Relaxed point defects in ZrPd (P4/nmm)

Each is one defect in a periodic cell, named by the atoms that it adds and removes. Nearby atoms may have rearranged, and its site needn't be the most stable one. Unless it was free, the lattice is the bulk crystal's, which may come from another functional.

One interstitial H atom (HPd4Zr4), relaxed in r2SCAN with the lattice free:
9
Lattice="0 -6.9005 -0.0001 -3.4503 -10.3508 -0.0001 -0.0001 -24.1518 -6.3798" pbc="T T T"
Pd -2.574 -33.793 -5.494
Pd -2.529 -30.343 -5.494
Zr -0.826 -21.682 -4.14
Zr -0.826 -18.302 -4.14
H -0.826 -16.542 -3.089
Zr -2.517 -19.992 -2.039
Zr -2.586 -16.542 -2.039
Pd -0.826 -11.344 -0.684
Pd -0.826 -7.939 -0.684
